Relaxed structures from a DFT study of one He atom in organosilicate glass (SiCOH) with one methyl group to three Si (modelled as Si30C10O55H30)

They can include metastable forms, forms that only their symmetry keeps from distorting, and reference structures, such as a clean host or a free molecule. Many lattices were held, and may come from another functional. Learned potentials proposed many of the starting structures, and made any amorphous part.

A cell of the film with one added He (10 C, 30 H, 1 He, 55 O and 30 Si atoms), relaxed in r2SCAN+rVV10:
126
Lattice="11.9512 -0.0943 0.067 -0.0942 12.1278 0.0674 0.0664 0.0679 11.9111" pbc="T T T"
O 2.619 5.84 0.123
Si 2.779 2.347 0.198
Si 9.561 11.713 0.291
O 3.005 10.613 0.411
O 8.79 3.567 0.618
Si 8.391 5.151 0.636
C 7.879 11.04 0.576
O 3.5 1.039 0.829
O 9.761 6.03 0.833
H 7.918 9.997 0.907
O 1.862 2.993 1.344
O 0.363 6.826 1.267
H 7.336 11.622 1.326
O 11.571 4.259 1.47
Si 2.774 11.782 1.507
O 10.528 11.505 1.598
Si 11.069 5.766 1.74
O 1.173 12.005 1.665
H 6.299 4.908 1.861
C 7.227 5.47 2.017
O 11.546 1.776 2.11
Si 0.478 3.207 2.118
H 6.971 6.532 2.079
Si 11.794 0.194 2.277
H 7.661 5.163 2.975
H 4.577 11.066 3.031
H 4.314 2.525 3.054
H 9.769 8.58 3.054
C 3.497 11.232 3.1
H 5.327 1.088 3.242
O 10.66 5.933 3.296
H 11.499 8.474 3.404
H 3.031 10.272 3.352
H 8.663 10.953 3.35
H 6.023 2.693 3.475
C 5.127 2.083 3.641
O 0.846 3.591 3.635
H 10.671 10.017 3.551
C 10.562 8.948 3.713
H 5.481 5.951 3.822
H 8.12 0.364 3.882
H 3.294 11.923 3.921
O 11.696 12.017 3.93
H 7.051 11.02 4.077
C 8.072 11.414 4.143
H 4.787 7.293 4.729
O 2.72 5.031 4.771
C 5.243 6.303 4.827
Si 10.581 5.659 4.89
Si 1.274 4.345 4.991
O 10.796 2.011 5.157
O 9.639 4.372 5.209
Si 11.422 0.518 5.303
Si 4.759 2.126 5.441
O 0.135 5.439 5.355
H 6.181 6.407 5.383
Si 10.207 8.577 5.475
O 9.955 6.96 5.623
Si 4.094 5.146 5.655
O 3.313 1.472 5.845
Si 8.75 11.068 5.825
O 8.312 2.195 5.933
O 4.758 3.685 5.896
Si 9.746 2.942 5.967
O 8.92 9.447 6.034
O 0.818 0.692 6.121
O 10.24 11.692 6.061
O 1.402 3.279 6.202
O 5.869 1.299 6.284
H 4.462 8.977 6.407
O 11.503 8.97 6.375
Si 1.913 1.789 6.587
Si 7.371 1.248 6.87
O 7.782 11.824 6.908
H 4.298 10.628 7.026
O 3.696 5.687 7.121
C 4.464 9.584 7.317
O 10.251 3.129 7.488
Si 0.075 9.16 7.822
O 1.689 9.216 7.786
H 5.458 9.513 7.769
O 1.273 5.967 8.126
H 5.864 6.674 8.089
O 2.068 1.713 8.195
H 7.627 6.54 8.256
O 7.436 1.841 8.356
Si 2.858 6.003 8.437
Si 3.154 9.035 8.473
O 11.439 10.373 8.632
O 11.498 7.785 8.731
C 6.692 6.715 8.8
Si 10.679 3.661 8.949
O 10.751 5.279 8.942
O 3.292 7.477 8.945
H 5.088 0.5 9.023
Si 0.025 6.402 9.075
H 4.144 1.971 9.24
H 6.737 7.726 9.219
O 0.208 3.235 9.277
Si 1.09 1.901 9.478
O 6.359 3.98 9.512
O 0.071 0.663 9.582
C 4.983 1.399 9.639
Si 6.541 2.362 9.619
O 3.184 4.939 9.611
O 3.219 9.888 9.855
O 9.617 3.171 10.041
Si 11.624 11.146 10.032
Si 6.516 5.478 10.142
O 0.523 6.412 10.614
H 4.742 1.07 10.652
He 9.288 8.207 10.678
O 1.968 1.997 10.821
O 0.887 10.615 10.82
O 10.28 11.036 10.912
O 7.42 2.065 10.96
Si 3.747 5.065 11.132
O 7.817 5.594 11.108
O 5.203 5.759 11.099
Si 2.28 9.891 11.171
Si 8.921 2.532 11.351
H 7.373 11.146 11.554
O 3.919 3.558 11.715
O 1.962 8.398 11.681
O 9.735 1.25 11.856
Si 1.408 6.906 11.874

A cell of the film with one added He (10 C, 30 H, 1 He, 55 O and 30 Si atoms), relaxed in r2SCAN+rVV10:
126
Lattice="11.9512 -0.0943 0.067 -0.0942 12.1278 0.0674 0.0664 0.0679 11.9111" pbc="T T T"
O 2.623 5.839 0.124
Si 2.777 2.342 0.193
Si 9.555 11.722 0.29
O 2.99 10.601 0.418
O 8.772 3.575 0.621
Si 8.384 5.16 0.633
C 7.877 11.041 0.578
O 3.494 1.032 0.825
O 9.759 6.029 0.833
H 7.925 9.995 0.898
O 1.852 2.989 1.332
O 0.365 6.81 1.272
H 7.334 11.612 1.336
O 11.557 4.246 1.472
Si 2.772 11.776 1.51
O 10.53 11.498 1.589
Si 11.065 5.757 1.742
O 1.173 11.998 1.68
H 6.288 4.932 1.858
C 7.218 5.49 2.012
O 11.545 1.768 2.12
Si 0.474 3.201 2.116
H 6.968 6.553 2.073
Si 11.79 0.186 2.281
H 4.328 2.528 3.047
H 7.652 5.182 2.97
H 4.588 11.067 3.022
H 9.773 8.571 3.056
C 3.509 11.231 3.098
H 5.34 1.091 3.24
O 10.653 5.927 3.296
H 11.503 8.469 3.411
H 3.046 10.27 3.356
H 8.669 10.947 3.352
H 6.036 2.696 3.474
C 5.138 2.086 3.637
O 0.852 3.593 3.629
H 10.671 10.011 3.553
C 10.564 8.942 3.716
H 5.472 5.97 3.82
H 8.128 0.362 3.878
H 3.309 11.924 3.92
O 11.679 12.004 3.933
H 7.056 11.019 4.076
C 8.078 11.412 4.143
H 4.783 7.304 4.744
O 2.718 5.039 4.773
C 5.24 6.313 4.83
Si 10.574 5.655 4.89
Si 1.273 4.348 4.987
O 10.796 2.007 5.157
O 9.636 4.367 5.211
Si 11.418 0.514 5.306
Si 4.76 2.131 5.435
O 0.13 5.438 5.352
H 6.181 6.412 5.382
Si 10.202 8.571 5.477
O 9.944 6.955 5.622
Si 4.093 5.152 5.655
O 3.312 1.477 5.83
Si 8.749 11.066 5.827
O 8.31 2.189 5.929
O 4.757 3.69 5.89
Si 9.743 2.936 5.968
O 8.917 9.445 6.034
O 0.82 0.691 6.115
O 10.237 11.692 6.073
O 1.399 3.28 6.196
O 5.865 1.303 6.286
H 4.455 8.997 6.412
O 11.495 8.955 6.384
Si 1.914 1.791 6.577
Si 7.368 1.246 6.869
O 7.774 11.82 6.905
H 4.288 10.642 7.044
O 3.697 5.69 7.123
C 4.456 9.597 7.327
O 10.245 3.12 7.491
Si 0.069 9.152 7.83
O 1.683 9.207 7.786
H 5.45 9.523 7.778
O 1.273 5.972 8.127
H 5.862 6.68 8.084
O 2.075 1.717 8.185
H 7.625 6.544 8.253
O 7.438 1.84 8.354
Si 2.859 6.005 8.439
Si 3.146 9.037 8.478
O 11.435 10.369 8.633
C 6.689 6.719 8.797
O 11.495 7.784 8.752
Si 10.678 3.657 8.949
O 10.751 5.275 8.933
O 3.296 7.479 8.949
H 5.086 0.506 9.012
Si 0.025 6.395 9.08
H 4.144 1.976 9.242
H 6.735 7.728 9.218
O 0.21 3.234 9.271
Si 1.096 1.902 9.468
O 6.363 3.982 9.507
O 0.079 0.663 9.566
C 4.984 1.402 9.634
Si 6.542 2.363 9.615
O 3.184 4.938 9.611
O 3.197 9.893 9.859
O 9.621 3.172 10.048
Si 11.617 11.152 10.028
Si 6.516 5.48 10.137
H 4.745 1.065 10.646
O 0.521 6.386 10.62
O 1.973 1.994 10.81
O 0.866 10.616 10.833
O 10.263 11.067 10.895
O 7.419 2.066 10.957
Si 3.748 5.062 11.131
O 7.818 5.604 11.102
O 5.205 5.755 11.098
Si 2.26 9.888 11.175
Si 8.916 2.539 11.356
He 10.618 8.472 11.639
H 7.368 11.152 11.559
O 3.919 3.554 11.714
O 1.941 8.391 11.674
O 9.728 1.262 11.876
Si 1.404 6.894 11.875

A cell of the film with one added He (10 C, 30 H, 1 He, 55 O and 30 Si atoms), relaxed in r2SCAN+rVV10:
126
Lattice="11.9512 -0.0943 0.067 -0.0942 12.1278 0.0674 0.0664 0.0679 11.9111" pbc="T T T"
O 2.618 5.84 0.119
Si 2.778 2.348 0.195
Si 9.554 11.711 0.291
O 3.003 10.616 0.408
O 8.791 3.571 0.613
Si 8.393 5.154 0.63
C 7.873 11.039 0.58
O 3.499 1.041 0.828
O 9.763 6.034 0.828
H 7.913 9.995 0.908
O 1.859 2.997 1.338
O 0.364 6.826 1.267
H 7.332 11.62 1.333
O 11.568 4.259 1.472
Si 2.775 11.783 1.505
O 10.527 11.503 1.593
Si 11.069 5.768 1.739
O 1.174 12.004 1.667
H 6.302 4.91 1.857
C 7.229 5.473 2.011
O 11.544 1.775 2.104
Si 0.477 3.206 2.115
H 6.972 6.535 2.075
Si 11.792 0.193 2.274
H 7.665 5.166 2.969
H 4.583 11.072 3.023
H 4.307 2.535 3.063
H 9.753 8.583 3.061
C 3.503 11.233 3.096
H 5.324 1.099 3.243
O 10.66 5.935 3.295
H 3.041 10.271 3.347
H 11.486 8.475 3.398
H 8.65 10.947 3.352
H 6.017 2.704 3.483
C 5.121 2.091 3.647
O 0.847 3.584 3.633
H 10.66 10.018 3.555
C 10.552 8.949 3.715
H 5.497 5.928 3.832
H 8.105 0.358 3.885
H 3.299 11.922 3.919
O 11.691 12.015 3.926
H 7.04 11.011 4.083
C 8.06 11.407 4.146
H 4.806 7.279 4.73
O 2.722 5.019 4.772
C 5.253 6.286 4.834
He 1.985 8.026 4.806
Si 10.581 5.656 4.888
Si 1.274 4.338 4.99
O 10.792 2.007 5.155
O 9.638 4.369 5.204
Si 11.417 0.514 5.3
Si 4.754 2.122 5.447
O 0.135 5.433 5.352
H 6.188 6.384 5.396
Si 10.201 8.574 5.477
O 9.955 6.956 5.623
Si 4.093 5.14 5.66
O 3.309 1.464 5.846
Si 8.744 11.063 5.826
O 8.309 2.194 5.932
O 4.752 3.677 5.916
Si 9.742 2.94 5.965
O 8.913 9.442 6.037
O 0.813 0.686 6.119
O 10.235 11.686 6.055
O 1.397 3.272 6.202
O 5.867 1.292 6.284
H 4.458 8.974 6.408
O 11.495 8.968 6.38
Si 1.907 1.782 6.586
Si 7.369 1.246 6.871
O 7.781 11.822 6.911
H 4.291 10.627 7.021
O 3.689 5.695 7.119
C 4.457 9.584 7.316
O 10.249 3.131 7.485
Si 0.068 9.159 7.825
O 1.681 9.211 7.786
H 5.45 9.515 7.77
O 1.267 5.974 8.126
H 5.863 6.684 8.087
O 2.061 1.703 8.195
H 7.626 6.538 8.25
O 7.433 1.842 8.356
Si 2.853 6.007 8.437
Si 3.147 9.036 8.473
O 11.437 10.377 8.631
O 11.488 7.788 8.74
C 6.693 6.719 8.797
Si 10.677 3.66 8.947
O 10.749 5.278 8.943
O 3.289 7.479 8.948
H 5.085 0.503 9.02
Si 0.02 6.404 9.078
H 4.141 1.974 9.238
H 6.746 7.728 9.218
O 0.206 3.233 9.275
Si 1.086 1.899 9.479
O 6.358 3.983 9.507
O 0.064 0.663 9.59
C 4.98 1.402 9.636
Si 6.538 2.365 9.617
O 3.18 4.939 9.608
O 3.209 9.894 9.852
O 9.614 3.167 10.037
Si 11.617 11.145 10.035
Si 6.515 5.481 10.137
H 4.738 1.072 10.649
O 0.521 6.411 10.616
O 1.968 1.997 10.818
O 0.878 10.613 10.826
O 10.269 11.031 10.91
O 7.415 2.07 10.96
Si 3.745 5.066 11.127
O 7.818 5.598 11.102
O 5.202 5.76 11.094
Si 2.275 9.893 11.171
Si 8.918 2.532 11.348
H 7.365 11.148 11.56
O 3.918 3.559 11.711
O 1.962 8.398 11.681
O 9.728 1.248 11.854
Si 1.408 6.907 11.873

A cell of the film with one added He (10 C, 30 H, 1 He, 55 O and 30 Si atoms), relaxed in r2SCAN+rVV10:
126
Lattice="11.9512 -0.0943 0.067 -0.0942 12.1278 0.0674 0.0664 0.0679 11.9111" pbc="T T T"
O 2.633 5.847 0.125
Si 2.781 2.353 0.195
Si 9.554 11.719 0.294
O 3.007 10.617 0.409
O 8.799 3.592 0.589
Si 8.401 5.174 0.615
C 7.872 11.046 0.578
O 3.497 1.044 0.83
O 9.773 6.049 0.823
H 7.913 10.001 0.901
O 1.859 3.005 1.332
O 0.375 6.823 1.273
H 7.33 11.623 1.333
O 11.563 4.26 1.475
Si 2.773 11.785 1.505
O 10.521 11.508 1.6
Si 11.072 5.772 1.74
O 1.171 12.001 1.659
H 6.312 4.914 1.844
C 7.235 5.484 1.997
O 11.55 1.775 2.104
Si 0.478 3.209 2.114
H 6.97 6.544 2.06
Si 11.794 0.193 2.274
He 8.739 2.437 3.048
H 7.674 5.181 2.954
H 4.577 11.075 3.028
H 4.302 2.523 3.062
H 9.765 8.582 3.069
C 3.497 11.237 3.098
H 5.334 1.098 3.242
O 10.658 5.938 3.295
H 11.496 8.48 3.417
H 3.034 10.277 3.352
H 8.634 10.925 3.361
H 6.01 2.711 3.48
C 5.122 2.088 3.645
O 0.852 3.585 3.631
H 10.664 10.02 3.571
C 10.558 8.95 3.729
H 5.492 5.922 3.826
H 8.037 0.312 3.896
H 3.292 11.93 3.919
O 11.7 12.015 3.926
H 7.03 10.931 4.109
C 8.035 11.367 4.16
H 4.804 7.274 4.726
O 2.723 5.023 4.776
C 5.254 6.281 4.829
Si 10.58 5.653 4.887
Si 1.276 4.337 4.99
O 10.799 2.004 5.154
O 9.638 4.365 5.197
Si 11.42 0.511 5.299
Si 4.756 2.118 5.446
O 0.134 5.429 5.352
H 6.191 6.382 5.386
Si 10.205 8.568 5.489
O 9.955 6.95 5.627
Si 4.095 5.137 5.661
O 3.311 1.457 5.845
Si 8.742 11.052 5.835
O 8.316 2.185 5.931
O 4.75 3.673 5.915
Si 9.747 2.937 5.961
O 10.233 11.683 6.046
O 0.813 0.681 6.122
O 8.92 9.434 6.058
O 1.402 3.268 6.199
O 5.872 1.29 6.282
H 4.455 8.983 6.405
O 11.502 8.956 6.389
Si 1.91 1.778 6.585
Si 7.374 1.243 6.871
O 7.785 11.819 6.919
H 4.289 10.635 7.022
O 3.697 5.693 7.121
C 4.459 9.592 7.314
O 10.257 3.136 7.478
Si 0.073 9.158 7.836
O 1.686 9.216 7.794
H 5.454 9.523 7.763
O 1.274 5.977 8.129
H 5.856 6.69 8.078
O 2.068 1.701 8.193
H 7.619 6.553 8.238
O 7.437 1.845 8.354
Si 2.861 6.009 8.439
Si 3.154 9.04 8.475
O 11.437 10.377 8.635
C 6.687 6.73 8.786
O 11.499 7.791 8.759
Si 10.685 3.661 8.941
O 10.756 5.279 8.944
O 3.299 7.482 8.946
H 5.08 0.523 9.012
Si 0.029 6.402 9.085
H 4.143 1.997 9.238
H 6.736 7.74 9.206
O 0.215 3.235 9.268
Si 1.093 1.9 9.476
O 6.374 3.993 9.503
O 0.069 0.667 9.589
C 4.98 1.42 9.632
Si 6.543 2.374 9.614
O 3.189 4.944 9.611
O 3.218 9.895 9.856
O 9.622 3.158 10.024
Si 11.621 11.149 10.037
Si 6.523 5.493 10.13
H 4.74 1.086 10.644
O 0.531 6.399 10.623
O 1.973 2.001 10.815
O 0.884 10.616 10.823
O 10.275 11.041 10.916
O 7.419 2.075 10.957
Si 3.756 5.069 11.131
O 7.83 5.626 11.088
O 5.213 5.762 11.094
Si 2.279 9.894 11.171
Si 8.923 2.539 11.341
H 7.365 11.159 11.558
O 3.925 3.561 11.713
O 1.961 8.4 11.679
O 9.728 1.257 11.863
Si 1.417 6.905 11.877

A cell of the film with one added He (10 C, 30 H, 1 He, 55 O and 30 Si atoms), relaxed in r2SCAN+rVV10:
126
Lattice="11.9512 -0.0943 0.067 -0.0942 12.1278 0.0674 0.0664 0.0679 11.9111" pbc="T T T"
O 2.608 5.86 0.098
Si 2.766 2.367 0.18
Si 9.543 11.727 0.281
O 2.989 10.633 0.394
O 8.761 3.591 0.597
Si 8.376 5.177 0.609
C 7.865 11.053 0.587
O 3.486 1.061 0.813
O 9.751 6.047 0.809
H 7.91 10.01 0.918
O 1.849 3.021 1.322
O 0.352 6.827 1.255
H 7.328 11.635 1.34
O 11.545 4.262 1.462
Si 2.782 11.798 1.498
O 10.538 11.509 1.565
Si 11.053 5.774 1.725
O 1.185 12.007 1.7
H 6.28 4.951 1.831
C 7.212 5.506 1.988
O 11.547 1.779 2.093
Si 0.467 3.217 2.103
H 6.963 6.57 2.051
Si 11.789 0.197 2.269
H 7.644 5.196 2.945
H 9.756 8.59 3.034
H 4.653 11.15 2.956
H 4.263 2.62 3.077
C 3.569 11.256 3.063
H 5.305 1.197 3.208
O 10.639 5.943 3.28
H 3.163 10.27 3.317
H 8.677 10.976 3.335
He 2.338 7.67 3.421
H 11.484 8.473 3.392
H 5.972 2.806 3.494
H 10.666 10.021 3.537
C 5.088 2.173 3.643
O 0.839 3.599 3.619
C 10.549 8.953 3.697
H 5.484 5.881 3.817
H 8.116 0.382 3.863
H 3.357 11.927 3.9
O 11.649 12.019 3.92
H 7.054 11.031 4.037
C 8.071 11.431 4.121
H 4.828 7.263 4.693
O 2.707 5.033 4.772
C 5.255 6.262 4.813
Si 10.561 5.666 4.873
Si 1.257 4.35 4.981
O 10.777 2.021 5.146
O 9.618 4.381 5.193
Si 11.394 0.526 5.294
O 0.115 5.443 5.338
Si 4.727 2.147 5.446
H 6.194 6.351 5.368
Si 10.185 8.585 5.457
O 9.937 6.968 5.607
Si 4.074 5.155 5.663
O 3.288 1.466 5.829
Si 8.728 11.078 5.809
O 8.291 2.203 5.918
Si 9.724 2.953 5.954
O 4.707 3.688 5.961
O 8.895 9.456 6.01
O 0.795 0.693 6.105
O 10.214 11.706 6.064
O 1.38 3.281 6.19
O 5.846 1.307 6.262
H 4.459 8.95 6.422
O 11.473 8.984 6.364
Si 1.889 1.79 6.573
Si 7.348 1.256 6.851
O 7.751 11.829 6.886
H 4.28 10.615 7.001
O 3.675 5.757 7.105
C 4.446 9.579 7.318
O 10.226 3.144 7.475
Si 0.052 9.17 7.808
O 1.666 9.212 7.758
H 5.434 9.522 7.785
O 1.249 5.983 8.115
H 5.839 6.7 8.069
O 2.046 1.712 8.181
H 7.602 6.541 8.214
O 7.414 1.848 8.338
Si 2.833 6.029 8.43
Si 3.122 9.048 8.467
O 11.435 10.388 8.623
O 11.469 7.8 8.723
C 6.676 6.73 8.77
Si 10.661 3.672 8.936
O 10.73 5.291 8.932
H 5.053 0.53 8.996
O 3.255 7.497 8.967
Si 0.001 6.417 9.065
H 4.123 2.007 9.23
H 6.742 7.739 9.188
O 0.192 3.247 9.256
Si 1.071 1.913 9.465
O 6.353 3.996 9.492
O 0.048 0.679 9.578
C 4.959 1.425 9.62
Si 6.524 2.377 9.601
O 3.171 4.949 9.587
O 3.165 9.921 9.836
O 9.604 3.176 10.03
Si 11.597 11.162 10.026
Si 6.504 5.497 10.116
H 4.72 1.088 10.631
O 0.504 6.427 10.602
O 1.952 2.015 10.805
O 0.845 10.635 10.84
O 7.401 2.076 10.942
O 10.238 11.057 10.885
Si 3.735 5.082 11.108
O 7.807 5.624 11.08
O 5.191 5.776 11.073
Si 2.246 9.913 11.165
Si 8.899 2.546 11.339
H 7.352 11.156 11.57
O 3.907 3.576 11.694
O 1.938 8.417 11.676
O 9.71 1.267 11.86
Si 1.393 6.921 11.86

A cell of the film with one added He (10 C, 30 H, 1 He, 55 O and 30 Si atoms), relaxed in r2SCAN+rVV10:
126
Lattice="11.9512 -0.0943 0.067 -0.0942 12.1278 0.0674 0.0664 0.0679 11.9111" pbc="T T T"
O 2.639 5.854 0.112
Si 2.795 2.356 0.204
He 10.522 8.63 0.296
Si 9.58 11.728 0.304
O 3.014 10.62 0.421
O 8.775 3.583 0.625
Si 8.398 5.17 0.638
C 7.903 11.054 0.612
O 3.514 1.049 0.838
O 9.778 6.03 0.84
H 7.947 10.011 0.941
O 1.875 3.009 1.343
O 0.387 6.795 1.289
H 7.368 11.635 1.368
O 11.56 4.236 1.488
Si 2.817 11.784 1.528
O 10.58 11.492 1.582
O 1.223 11.988 1.748
Si 11.079 5.751 1.754
H 6.306 4.932 1.861
C 7.232 5.496 2.016
O 11.583 1.758 2.132
Si 0.495 3.202 2.129
H 6.975 6.558 2.08
Si 11.822 0.177 2.303
H 7.669 5.188 2.973
H 4.692 11.117 2.98
H 4.323 2.613 3.086
H 9.773 8.56 3.066
C 3.611 11.238 3.089
H 5.34 1.174 3.235
O 10.662 5.924 3.307
H 3.191 10.258 3.343
H 11.504 8.461 3.411
H 8.706 10.965 3.362
H 6.032 2.773 3.514
H 10.673 10.004 3.547
O 0.869 3.596 3.642
C 5.136 2.156 3.661
C 10.567 8.937 3.719
H 8.163 0.38 3.889
H 5.532 5.904 3.852
H 3.408 11.913 3.925
O 11.666 11.995 3.954
H 7.086 11.039 4.07
C 8.108 11.429 4.149
H 4.83 7.276 4.71
O 2.734 5.04 4.789
C 5.276 6.285 4.842
Si 10.587 5.657 4.902
Si 1.287 4.352 5.001
O 10.806 2.012 5.171
O 9.647 4.372 5.228
Si 11.422 0.516 5.325
O 0.144 5.442 5.362
H 6.202 6.395 5.415
Si 4.762 2.149 5.462
Si 10.212 8.576 5.483
O 9.96 6.96 5.633
Si 4.102 5.161 5.68
O 3.319 1.477 5.841
Si 8.76 11.072 5.839
O 8.321 2.192 5.943
Si 9.753 2.941 5.983
O 4.746 3.695 5.961
O 8.926 9.45 6.038
O 0.829 0.694 6.127
O 10.243 11.703 6.107
O 1.41 3.285 6.211
O 5.873 1.309 6.29
O 11.503 8.972 6.388
H 4.513 8.937 6.466
Si 1.922 1.794 6.59
Si 7.375 1.248 6.877
O 7.772 11.819 6.91
H 4.303 10.604 7.027
O 3.7 5.745 7.128
C 4.479 9.573 7.356
O 10.256 3.125 7.505
Si 0.082 9.157 7.832
O 1.696 9.199 7.782
H 5.462 9.535 7.835
O 1.277 5.972 8.143
H 5.87 6.683 8.09
O 2.085 1.72 8.198
H 7.633 6.521 8.232
O 7.447 1.837 8.364
Si 2.862 6.016 8.454
Si 3.15 9.035 8.496
O 11.465 10.376 8.646
O 11.498 7.789 8.749
C 6.708 6.713 8.789
H 5.085 0.521 9.016
Si 10.69 3.661 8.963
O 10.756 5.28 8.952
O 3.285 7.483 8.992
Si 0.028 6.405 9.091
H 6.777 7.724 9.204
H 4.156 1.997 9.262
O 0.225 3.244 9.284
Si 1.109 1.911 9.482
O 6.392 3.981 9.525
O 0.088 0.674 9.58
C 4.992 1.412 9.646
Si 6.559 2.361 9.629
O 3.202 4.933 9.607
O 3.185 9.906 9.867
Si 11.628 11.163 10.041
O 9.636 3.169 10.061
Si 6.537 5.486 10.14
O 0.523 6.413 10.63
H 4.755 1.069 10.656
O 1.984 2.003 10.826
O 0.868 10.637 10.867
O 10.264 11.078 10.893
O 7.438 2.052 10.967
Si 3.765 5.07 11.128
O 7.837 5.624 11.107
O 5.221 5.764 11.093
Si 2.264 9.903 11.194
Si 8.93 2.538 11.37
H 7.386 11.161 11.597
O 3.937 3.566 11.719
O 1.943 8.41 11.704
O 9.75 1.271 11.903
Si 1.416 6.906 11.885

A cell of the film with one added He (10 C, 30 H, 1 He, 55 O and 30 Si atoms), relaxed in r2SCAN+rVV10:
126
Lattice="12.0529 -0.1665 0.149 -0.1665 11.8521 0.194 0.1479 0.1981 12.4905" pbc="T T T"
O 10.39 0.077 0.245
H 2.922 3.972 0.549
O 3.81 9.136 0.529
C 8.346 9.468 0.539
H 9.421 9.649 0.581
O 4.221 1.172 0.681
Si 2.64 1.557 0.748
Si 8.742 5.385 0.764
H 7.85 10.315 1.018
O 5.673 7.353 1.128
H 8.12 8.578 1.13
O 6.648 2.107 1.163
C 2.37 3.31 1.227
H 1.308 3.573 1.174
H 10.259 7.266 1.204
O 9.305 2.143 1.423
Si 10.106 0.767 1.677
Si 5.449 1.17 1.705
O 7.941 4.34 1.726
H 2.801 6.353 1.664
Si 4.412 8.204 1.72
O 1.888 0.537 1.797
C 9.724 6.526 1.806
Si 7.907 2.757 1.954
O 5.851 11.517 2.131
H 2.724 3.499 2.246
H 10.465 5.929 2.35
C 3.145 7.071 2.415
O 11.472 1.089 2.487
H 9.113 7.054 2.544
O 9.006 11.61 2.702
H 2.278 7.634 2.773
Si 0.724 0.472 2.922
O 4.978 9.145 2.926
O 4.913 1.727 3.142
H 11.729 7.732 3.163
H 3.558 6.506 3.257
Si 5.71 10.49 3.388
O 0.108 10.8 3.444
O 7.766 2.409 3.514
O 7.2 10.158 3.945
Si 8.589 10.972 4.124
C 11.73 7.917 4.239
O 1.228 1.173 4.283
H 0.668 7.831 4.481
O 4.859 11.263 4.549
Si 4.931 1.023 4.611
Si 11.351 9.666 4.633
O 9.744 9.958 4.584
H 11.001 7.243 4.699
O 8.567 0.349 4.981
Si 7.772 1.769 4.985
O 3.621 1.463 5.403
O 6.235 1.523 5.437
H 6.311 7.758 5.455
H 1.703 3.93 5.635
Si 2.019 1.487 5.667
O 8.506 2.83 5.932
H 6.906 6.166 5.961
H 5.17 6.516 6.002
O 11.815 9.995 6.149
C 6.163 6.944 6.172
C 1.47 3.109 6.32
H 0.386 3.095 6.48
O 1.744 0.333 6.766
H 11.974 6.656 7.03
H 1.947 3.311 7.284
Si 8.923 3.228 7.43
O 9.725 4.63 7.404
H 0.748 5.448 7.636
Si 11.325 10.107 7.679
C 0.051 6.271 7.816
Si 6.335 7.545 7.898
O 3.206 10.296 7.933
O 10.499 11.474 7.9
O 9.872 2.059 8.044
O 10.383 8.852 8.033
He 4.466 2.179 8.117
O 7.776 8.287 8.082
O 5.178 8.631 8.233
Si 1.924 11.236 8.207
O 8.102 0.073 8.285
O 7.581 3.341 8.321
H 3.637 4.688 8.366
Si 9.639 0.53 8.53
H 0.504 6.953 8.542
O 0.612 10.295 8.451
Si 10.496 5.473 8.584
O 6.221 6.295 8.942
Si 9.168 8.216 8.893
Si 4.468 9.913 8.885
O 5.442 11.207 8.919
H 3.12 6.194 9.139
O 9.542 6.666 9.14
O 2.417 0.273 9.336
C 3.595 5.225 9.319
Si 6.751 11.842 9.606
O 10.694 4.449 9.82
Si 7.173 3.007 9.858
O 6.638 1.486 9.966
H 2.961 4.649 10.001
Si 5.296 5.445 9.977
O 9.851 0.446 10.135
O 5.993 4.007 10.277
O 9.042 9.043 10.277
O 3.956 9.548 10.371
O 0.227 0.33 10.678
H 1.301 8.002 10.673
Si 1.822 0.247 10.843
O 8.495 3.205 10.779
O 7.209 10.912 10.834
Si 10.004 3.726 11.081
O 6.672 8.405 11.239
Si 10.913 0.858 11.275
Si 7.868 9.515 11.317
O 10.976 2.47 11.408
O 5.253 6.223 11.415
H 2.51 7.006 11.51
C 1.929 7.932 11.568
O 2.268 1.525 11.717
Si 3.022 9.409 11.69
O 2.098 10.747 11.796
Si 6.379 7.112 12.165
O 9.932 4.773 12.304
O 7.773 6.313 12.333
H 1.263 7.866 12.434
